Relaxed structures from a DFT study of the gas-phase reaction HfCpCl3 + cyclo[NHSiH2NHSiH2] → Hf(cyclo[NSiH2NHSiH2])CpCl2 + HCl; second reactant: a molecular model of a silazane ring of two Si, surface modeled: silicon nitride

They can include metastable forms and fragments. Learned potentials proposed many of the starting structures.

The reactants' complex (5 C, 3 Cl, 11 H, 1 Hf, 2 N and 2 Si atoms, singlet), relaxed in ωB97X-D3(BJ):
24
pbc="F F F"
Hf -0.182 0.008 -0.581
C -0.348 -0.392 -3.048
H 0.454 -0.007 -3.676
C -0.369 -1.667 -2.416
H 0.409 -2.427 -2.486
C -1.578 -1.77 -1.689
H -1.889 -2.621 -1.086
C -2.275 -0.547 -1.816
H -3.221 -0.29 -1.341
C -1.519 0.298 -2.678
H -1.786 1.313 -2.967
Cl -0.532 -1.607 1.165
Cl -1.373 2.087 -0.166
Cl 2.14 0.087 -1.301
N 1.323 0.346 3.493
H 1.377 -0.073 4.403
Si 2.233 0.087 2.047
H 2.425 -1.315 1.634
H 3.526 0.81 1.969
N 0.959 1.007 1.187
H 1.298 1.855 0.743
Si 0.097 1.296 2.73
H -1.281 0.781 2.818
H 0.111 2.741 3.061
